Relaxed structures from a DFT study of these cases:
- N,N-dimethylaniline adsorbed on bare Ru(0001)
- the reaction PhNMe2 → C8H10N* + H* (by C-H scission; PhNMe2 = N,N-dimethylaniline) on bare Ru(0001)

They can include metastable forms and reference structures, such as a clean host or a free molecule. Learned potentials proposed many of the starting structures, and made any amorphous part.

A slab (C8H11NRu64), relaxed in r2SCAN+rVV10 with the first 32 atoms held:
84
Lattice="10.788 0 0 -5.394 9.3427 0 0 0 27.5" pbc="T T F"
Ru 0 1.557 6
Ru 2.697 1.557 6
Ru 5.394 1.557 6
Ru 8.091 1.557 6
Ru -1.348 3.893 6
Ru 1.348 3.893 6
Ru 4.045 3.893 6
Ru 6.743 3.893 6
Ru -2.697 6.228 6
Ru 0 6.228 6
Ru 2.697 6.228 6
Ru 5.394 6.228 6
Ru -4.045 8.564 6
Ru -1.348 8.564 6
Ru 1.348 8.564 6
Ru 4.045 8.564 6
Ru 1.348 0.779 8.126
Ru 4.045 0.779 8.126
Ru 6.743 0.779 8.126
Ru 9.44 0.779 8.126
Ru 0 3.114 8.126
Ru 2.697 3.114 8.126
Ru 5.394 3.114 8.126
Ru 8.091 3.114 8.126
Ru -1.348 5.45 8.126
Ru 1.348 5.45 8.126
Ru 4.045 5.45 8.126
Ru 6.743 5.45 8.126
Ru -2.697 7.786 8.126
Ru 0 7.786 8.126
Ru 2.697 7.786 8.126
Ru 5.394 7.786 8.126
Ru 5.393 1.558 10.226
Ru 8.09 1.561 10.25
Ru 6.744 3.89 10.249
Ru 5.392 6.224 10.24
Ru -4.044 8.564 10.246
Ru 4.04 8.564 10.246
Ru -0.002 1.55 10.256
Ru 2.693 1.561 10.25
Ru -1.352 3.894 10.266
Ru 1.347 3.895 10.267
Ru 4.039 3.89 10.251
Ru -2.702 6.229 10.254
Ru -0.002 6.23 10.264
Ru 2.698 6.23 10.253
Ru -1.347 8.566 10.256
Ru 1.343 8.566 10.257
Ru 1.309 0.767 12.293
Ru 4.001 0.767 12.331
Ru 6.78 0.766 12.332
Ru 9.473 0.767 12.293
Ru -0.004 3.106 12.302
Ru 2.657 3.14 12.318
Ru 8.124 3.139 12.318
Ru 5.389 3.152 12.339
Ru -1.367 5.428 12.295
Ru 1.362 5.429 12.296
Ru 4.035 5.486 12.292
Ru 6.747 5.484 12.292
Ru -2.744 7.766 12.285
Ru 2.738 7.766 12.284
Ru 5.39 7.783 12.304
Ru -0.005 7.748 12.362
C 4.177 2.288 14.402
C 6.626 2.278 14.402
C 5.392 0.125 14.462
C 4.146 0.846 14.474
C 6.644 0.837 14.477
C 5.404 3.017 14.488
N -0.007 8.037 14.608
H 3.254 2.808 14.672
H 7.552 2.791 14.671
H 2.098 7.745 14.74
H -2.114 7.761 14.737
H 3.262 0.395 14.902
H 7.526 0.377 14.899
H 5.408 4.03 14.873
H -1.127 6.393 15.223
H 1.099 6.384 15.225
C -1.203 7.478 15.268
C 1.184 7.469 15.27
H -1.255 7.814 16.311
H 1.237 7.805 16.313

A slab (C8H11NRu64), relaxed in r2SCAN+rVV10 with the first 32 atoms held:
84
Lattice="10.788 0 0 -5.394 9.3427 0 0 0 27.5" pbc="T T F"
Ru 0 1.557 6
Ru 2.697 1.557 6
Ru 5.394 1.557 6
Ru 8.091 1.557 6
Ru -1.348 3.893 6
Ru 1.348 3.893 6
Ru 4.045 3.893 6
Ru 6.743 3.893 6
Ru -2.697 6.228 6
Ru 0 6.228 6
Ru 2.697 6.228 6
Ru 5.394 6.228 6
Ru -4.045 8.564 6
Ru -1.348 8.564 6
Ru 1.348 8.564 6
Ru 4.045 8.564 6
Ru 1.348 0.779 8.126
Ru 4.045 0.779 8.126
Ru 6.743 0.779 8.126
Ru 9.44 0.779 8.126
Ru 0 3.114 8.126
Ru 2.697 3.114 8.126
Ru 5.394 3.114 8.126
Ru 8.091 3.114 8.126
Ru -1.348 5.45 8.126
Ru 1.348 5.45 8.126
Ru 4.045 5.45 8.126
Ru 6.743 5.45 8.126
Ru -2.697 7.786 8.126
Ru 0 7.786 8.126
Ru 2.697 7.786 8.126
Ru 5.394 7.786 8.126
Ru -0.005 1.573 10.238
Ru 2.696 1.56 10.244
Ru 8.092 1.557 10.245
Ru -0.006 6.232 10.244
Ru 5.391 6.228 10.244
Ru -4.041 8.562 10.249
Ru 4.029 8.56 10.238
Ru 5.393 1.557 10.255
Ru -1.347 3.898 10.257
Ru 1.342 3.895 10.255
Ru 4.038 3.897 10.256
Ru 6.742 3.894 10.255
Ru -2.696 6.235 10.252
Ru 2.692 6.233 10.255
Ru -1.353 8.56 10.253
Ru 1.345 8.561 10.257
Ru 1.363 0.812 12.321
Ru 4.077 0.799 12.282
Ru 6.7 0.797 12.289
Ru 2.72 3.138 12.292
Ru 5.385 3.119 12.3
Ru 8.054 3.142 12.288
Ru -0.01 3.17 12.32
Ru -1.34 5.437 12.296
Ru 4.037 5.417 12.292
Ru 6.741 5.412 12.281
Ru 1.344 5.453 12.304
Ru 0.015 7.785 12.296
Ru 2.643 7.766 12.322
Ru 5.372 7.756 12.322
Ru 9.4 0.802 12.362
Ru -2.682 7.776 12.365
C -0.083 1.449 14.396
C 4.09 8.679 14.394
C 1.18 0.75 14.474
C 9.459 0.76 14.51
C 5.327 7.934 14.476
C -4.219 8.655 14.476
H -0.064 2.513 14.649
N -2.982 7.941 14.624
H 3.177 8.131 14.645
H 7.002 5.974 14.739
H 3.713 0.278 14.756
H 2.015 1.291 14.894
H 8.582 1.267 14.892
H 5.274 6.939 14.892
H -2.116 6.153 15.246
C -3.097 6.624 15.281
H -1.002 8.081 15.25
C -1.901 8.694 15.29
H -3.427 6.743 16.321
H -2.171 8.911 16.331

A slab (C8H11NRu64), relaxed in r2SCAN+rVV10 with the first 32 atoms held:
84
Lattice="10.788 0 0 -5.394 9.3427 0 0 0 27.5" pbc="T T F"
Ru 0 1.557 6
Ru 2.697 1.557 6
Ru 5.394 1.557 6
Ru 8.091 1.557 6
Ru -1.348 3.893 6
Ru 1.348 3.893 6
Ru 4.045 3.893 6
Ru 6.743 3.893 6
Ru -2.697 6.228 6
Ru 0 6.228 6
Ru 2.697 6.228 6
Ru 5.394 6.228 6
Ru -4.045 8.564 6
Ru -1.348 8.564 6
Ru 1.348 8.564 6
Ru 4.045 8.564 6
Ru 1.348 0.779 8.126
Ru 4.045 0.779 8.126
Ru 6.743 0.779 8.126
Ru 9.44 0.779 8.126
Ru 0 3.114 8.126
Ru 2.697 3.114 8.126
Ru 5.394 3.114 8.126
Ru 8.091 3.114 8.126
Ru -1.348 5.45 8.126
Ru 1.348 5.45 8.126
Ru 4.045 5.45 8.126
Ru 6.743 5.45 8.126
Ru -2.697 7.786 8.126
Ru 0 7.786 8.126
Ru 2.697 7.786 8.126
Ru 5.394 7.786 8.126
Ru 5.395 1.555 10.249
Ru 4.044 3.889 10.24
Ru 2.691 6.228 10.246
Ru 5.395 6.228 10.246
Ru -1.35 8.565 10.227
Ru -0.002 1.559 10.267
Ru 2.691 1.555 10.251
Ru 8.088 1.559 10.266
Ru -1.351 3.894 10.264
Ru 1.35 3.894 10.253
Ru 6.737 3.894 10.253
Ru -2.696 6.23 10.256
Ru -0.006 6.231 10.257
Ru -4.049 8.569 10.251
Ru 1.347 8.568 10.25
Ru 4.044 8.557 10.256
Ru 1.308 0.805 12.318
Ru 4.041 0.817 12.341
Ru 6.776 0.805 12.318
Ru 9.435 0.771 12.301
Ru 0.014 3.094 12.295
Ru 5.4 3.149 12.291
Ru 8.072 3.093 12.295
Ru 2.685 3.151 12.292
Ru 1.389 5.43 12.284
Ru 4.042 5.448 12.304
Ru 6.695 5.431 12.285
Ru -2.741 7.774 12.332
Ru 0.037 7.774 12.334
Ru 2.73 7.774 12.293
Ru 5.354 7.773 12.293
Ru -1.354 5.413 12.362
C -2.573 9.291 14.403
C -0.124 9.287 14.401
C 4.046 0.681 14.487
C -1.353 7.131 14.467
C -2.601 7.849 14.477
C -0.103 7.845 14.478
N -1.355 5.701 14.61
H 1.897 0.466 14.671
H 6.195 0.459 14.67
H 0.75 5.412 14.739
H 7.327 5.419 14.738
H 4.048 1.692 14.877
H -3.485 7.396 14.901
H 0.78 7.389 14.902
H -0.245 4.05 15.225
H 8.317 4.054 15.225
C -2.55 5.139 15.27
C -0.163 5.135 15.271
H -2.604 5.476 16.313
H -0.108 5.471 16.314

A slab (C8H11NRu64), relaxed in r2SCAN+rVV10 with the first 32 atoms held:
84
Lattice="10.788 0 0 -5.394 9.3427 0 0 0 27.5" pbc="T T F"
Ru 0 1.557 6
Ru 2.697 1.557 6
Ru 5.394 1.557 6
Ru 8.091 1.557 6
Ru -1.348 3.893 6
Ru 1.348 3.893 6
Ru 4.045 3.893 6
Ru 6.743 3.893 6
Ru -2.697 6.228 6
Ru 0 6.228 6
Ru 2.697 6.228 6
Ru 5.394 6.228 6
Ru -4.045 8.564 6
Ru -1.348 8.564 6
Ru 1.348 8.564 6
Ru 4.045 8.564 6
Ru 1.348 0.779 8.126
Ru 4.045 0.779 8.126
Ru 6.743 0.779 8.126
Ru 9.44 0.779 8.126
Ru 0 3.114 8.126
Ru 2.697 3.114 8.126
Ru 5.394 3.114 8.126
Ru 8.091 3.114 8.126
Ru -1.348 5.45 8.126
Ru 1.348 5.45 8.126
Ru 4.045 5.45 8.126
Ru 6.743 5.45 8.126
Ru -2.697 7.786 8.126
Ru 0 7.786 8.126
Ru 2.697 7.786 8.126
Ru 5.394 7.786 8.126
Ru -0.012 1.557 10.236
Ru 2.703 1.566 10.237
Ru -1.352 3.887 10.249
Ru 1.351 3.895 10.248
Ru 4.047 3.894 10.248
Ru -0.008 6.231 10.242
Ru -4.049 8.555 10.233
Ru -1.352 8.576 10.25
Ru 1.346 8.573 10.246
Ru 5.382 1.544 10.276
Ru 8.081 1.555 10.25
Ru 6.734 3.893 10.267
Ru -2.697 6.218 10.257
Ru 2.693 6.235 10.254
Ru 5.387 6.227 10.26
Ru 4.04 8.576 10.254
Ru 1.342 0.727 12.33
Ru 6.725 0.762 12.309
Ru 0.008 3.149 12.33
Ru 5.393 3.12 12.298
Ru 8.045 3.123 12.297
Ru 2.706 3.171 12.305
Ru 6.739 5.444 12.305
Ru -1.36 5.467 12.29
Ru 1.344 5.511 12.286
Ru 4.036 5.451 12.295
Ru -2.681 7.728 12.273
Ru 0.013 7.78 12.297
Ru 2.675 7.782 12.3
Ru 5.397 7.751 12.287
Ru 4.018 0.778 12.384
Ru 9.427 0.775 12.403
C 1.425 2.536 14.325
C 0.748 0.165 14.43
C 1.806 1.139 14.398
C 10.13 0.566 14.519
C -0.989 1.946 14.524
C 0.046 2.944 14.473
N 3.222 0.785 14.6
H 2.16 3.295 14.599
H -2.475 8.015 14.636
H -4.43 8.493 14.744
H 8.817 2.25 14.873
H 4.033 2.727 14.922
H -0.151 3.919 14.904
H 4.05 9.2 14.968
C -2.009 8.807 15.235
H -0.945 8.583 15.282
C 3.967 1.763 15.426
H 4.983 1.388 15.536
H -2.448 8.803 16.241
H 3.497 1.875 16.411

A slab (C8H11NRu64), relaxed in r2SCAN+rVV10 with the first 32 atoms held:
84
Lattice="10.788 0 0 -5.394 9.3427 0 0 0 27.5" pbc="T T F"
Ru 0 1.557 6
Ru 2.697 1.557 6
Ru 5.394 1.557 6
Ru 8.091 1.557 6
Ru -1.348 3.893 6
Ru 1.348 3.893 6
Ru 4.045 3.893 6
Ru 6.743 3.893 6
Ru -2.697 6.228 6
Ru 0 6.228 6
Ru 2.697 6.228 6
Ru 5.394 6.228 6
Ru -4.045 8.564 6
Ru -1.348 8.564 6
Ru 1.348 8.564 6
Ru 4.045 8.564 6
Ru 1.348 0.779 8.126
Ru 4.045 0.779 8.126
Ru 6.743 0.779 8.126
Ru 9.44 0.779 8.126
Ru 0 3.114 8.126
Ru 2.697 3.114 8.126
Ru 5.394 3.114 8.126
Ru 8.091 3.114 8.126
Ru -1.348 5.45 8.126
Ru 1.348 5.45 8.126
Ru 4.045 5.45 8.126
Ru 6.743 5.45 8.126
Ru -2.697 7.786 8.126
Ru 0 7.786 8.126
Ru 2.697 7.786 8.126
Ru 5.394 7.786 8.126
Ru 0.005 1.549 10.228
Ru -1.347 3.907 10.241
Ru 1.348 3.897 10.241
Ru -1.347 8.568 10.243
Ru 4.041 8.564 10.245
Ru 2.695 1.555 10.252
Ru 5.394 1.557 10.251
Ru 8.081 1.563 10.258
Ru 4.043 3.892 10.254
Ru 6.744 3.893 10.251
Ru -2.694 6.228 10.255
Ru -0.008 6.232 10.259
Ru 2.692 6.231 10.256
Ru 5.395 6.234 10.255
Ru -4.049 8.57 10.251
Ru 1.34 8.57 10.255
Ru 1.385 0.764 12.3
Ru 4.02 0.778 12.294
Ru 9.455 0.764 12.317
Ru 2.726 3.125 12.285
Ru 5.348 3.143 12.283
Ru -1.358 5.503 12.327
Ru 1.377 5.471 12.29
Ru 4.042 5.454 12.299
Ru 6.697 5.484 12.289
Ru -2.706 7.798 12.303
Ru -0.024 7.768 12.293
Ru 2.69 7.754 12.283
Ru 5.397 7.768 12.293
Ru 6.714 0.759 12.366
Ru 0.039 3.128 12.35
Ru 8.055 3.161 12.383
C -0.176 1.959 14.44
C -1.626 3.94 14.368
C 9.452 1.087 14.463
C 8.142 1.693 14.489
C 7.996 3.117 14.535
C -0.298 3.373 14.473
N 6.98 0.862 14.625
H -1.74 4.998 14.628
H 0.769 1.514 14.745
H 2.585 8.325 14.698
H 5.512 2.395 14.796
H 9.593 0.119 14.925
H 7.094 3.571 14.916
H 0.503 3.981 14.878
H 0.899 8.323 15.195
C 1.827 8.889 15.248
H 4.999 0.786 15.258
C 5.83 1.488 15.309
H 2.14 9.013 16.292
H 6.082 1.706 16.354

A slab (C8H11NRu64), relaxed in r2SCAN+rVV10 with the first 32 atoms held:
84
Lattice="10.788 0 0 -5.394 9.3427 0 0 0 27.5" pbc="T T F"
Ru 0 1.557 6
Ru 2.697 1.557 6
Ru 5.394 1.557 6
Ru 8.091 1.557 6
Ru -1.348 3.893 6
Ru 1.348 3.893 6
Ru 4.045 3.893 6
Ru 6.743 3.893 6
Ru -2.697 6.228 6
Ru 0 6.228 6
Ru 2.697 6.228 6
Ru 5.394 6.228 6
Ru -4.045 8.564 6
Ru -1.348 8.564 6
Ru 1.348 8.564 6
Ru 4.045 8.564 6
Ru 1.348 0.779 8.126
Ru 4.045 0.779 8.126
Ru 6.743 0.779 8.126
Ru 9.44 0.779 8.126
Ru 0 3.114 8.126
Ru 2.697 3.114 8.126
Ru 5.394 3.114 8.126
Ru 8.091 3.114 8.126
Ru -1.348 5.45 8.126
Ru 1.348 5.45 8.126
Ru 4.045 5.45 8.126
Ru 6.743 5.45 8.126
Ru -2.697 7.786 8.126
Ru 0 7.786 8.126
Ru 2.697 7.786 8.126
Ru 5.394 7.786 8.126
Ru -1.353 3.894 10.247
Ru 4.044 3.897 10.248
Ru 6.74 3.894 10.247
Ru -2.712 6.232 10.216
Ru -4.06 8.571 10.238
Ru -1.33 8.572 10.226
Ru -0.001 1.564 10.254
Ru 2.699 1.56 10.255
Ru 5.387 1.555 10.251
Ru 8.088 1.555 10.261
Ru 1.343 3.9 10.253
Ru -0.006 6.227 10.256
Ru 2.69 6.232 10.256
Ru 5.392 6.231 10.261
Ru 1.349 8.559 10.261
Ru 4.048 8.551 10.275
Ru 1.324 0.839 12.274
Ru 4.046 0.814 12.288
Ru 6.757 0.793 12.297
Ru 9.422 0.789 12.298
Ru 0 3.103 12.295
Ru 2.691 3.127 12.301
Ru 5.394 3.113 12.292
Ru 8.088 3.068 12.291
Ru 1.374 5.437 12.303
Ru 4.029 5.442 12.297
Ru 6.724 5.397 12.287
Ru 2.701 7.782 12.307
Ru -2.73 7.852 12.32
Ru -1.386 5.424 12.361
Ru 0.023 7.796 12.422
Ru 5.409 7.782 12.378
C -2.61 6.01 14.369
C -3.132 7.373 14.384
C -2.182 8.451 14.402
C -1.198 5.755 14.492
C -0.262 6.864 14.525
C -0.743 8.196 14.495
N 6.218 7.626 14.604
H 2.895 0.091 14.729
H 0.935 0.409 14.732
H 7.53 5.198 14.687
H 5.567 5.613 14.827
H -0.896 4.819 14.947
H 0.727 6.672 14.927
H -0.135 8.987 14.919
C -4.83 8.898 15.305
C 5.541 6.558 15.37
H 4.879 9.02 15.382
H 4.494 6.839 15.47
H -4.373 8.893 16.303
H 5.997 6.443 16.362

A slab (C8H11NRu64), relaxed in r2SCAN+rVV10 with the first 32 atoms held:
84
Lattice="10.788 0 0 -5.394 9.3427 0 0 0 27.5" pbc="T T F"
Ru 0 1.557 6
Ru 2.697 1.557 6
Ru 5.394 1.557 6
Ru 8.091 1.557 6
Ru -1.348 3.893 6
Ru 1.348 3.893 6
Ru 4.045 3.893 6
Ru 6.743 3.893 6
Ru -2.697 6.228 6
Ru 0 6.228 6
Ru 2.697 6.228 6
Ru 5.394 6.228 6
Ru -4.045 8.564 6
Ru -1.348 8.564 6
Ru 1.348 8.564 6
Ru 4.045 8.564 6
Ru 1.348 0.779 8.126
Ru 4.045 0.779 8.126
Ru 6.743 0.779 8.126
Ru 9.44 0.779 8.126
Ru 0 3.114 8.126
Ru 2.697 3.114 8.126
Ru 5.394 3.114 8.126
Ru 8.091 3.114 8.126
Ru -1.348 5.45 8.126
Ru 1.348 5.45 8.126
Ru 4.045 5.45 8.126
Ru 6.743 5.45 8.126
Ru -2.697 7.786 8.126
Ru 0 7.786 8.126
Ru 2.697 7.786 8.126
Ru 5.394 7.786 8.126
Ru 2.692 1.563 10.239
Ru 5.4 1.563 10.233
Ru 8.086 1.564 10.24
Ru 4.039 3.893 10.25
Ru 0 6.225 10.249
Ru 5.393 6.226 10.235
Ru -4.05 8.562 10.235
Ru -1.361 8.563 10.236
Ru 0 1.554 10.263
Ru -1.349 3.888 10.275
Ru 1.346 3.897 10.263
Ru 6.741 3.889 10.256
Ru -2.708 6.24 10.255
Ru 2.697 6.232 10.255
Ru 1.354 8.569 10.258
Ru 4.042 8.564 10.254
Ru 1.327 0.792 12.302
Ru 3.999 0.779 12.297
Ru 9.453 0.782 12.311
Ru 0.013 3.104 12.306
Ru 2.658 3.147 12.308
Ru 8.125 3.123 12.304
Ru -1.375 5.412 12.287
Ru 1.367 5.439 12.294
Ru 4.035 5.488 12.294
Ru 6.729 5.465 12.29
Ru -0.002 7.758 12.307
Ru 2.732 7.754 12.293
Ru 5.388 7.758 12.32
Ru 6.774 0.77 12.365
Ru 5.384 3.141 12.35
Ru -2.666 7.734 12.36
H 10.782 0.007 13.39
C -1.861 7.471 14.34
C 5.129 0.034 14.397
C 4.004 0.918 14.44
C 4.232 2.345 14.412
N -0.455 7.959 14.431
C 6.476 0.566 14.494
C 6.661 1.984 14.478
C 5.545 2.893 14.504
H -1.821 6.417 14.637
H 3.388 2.98 14.686
H 3.05 0.568 14.81
H 7.633 2.365 14.784
H 5.685 3.888 14.91
H 1.877 9.294 14.892
H -2.516 7.977 15.06
H 0.211 6.155 15.227
H 1.418 7.428 15.272
C 0.36 7.218 15.411
H 0.047 7.475 16.43
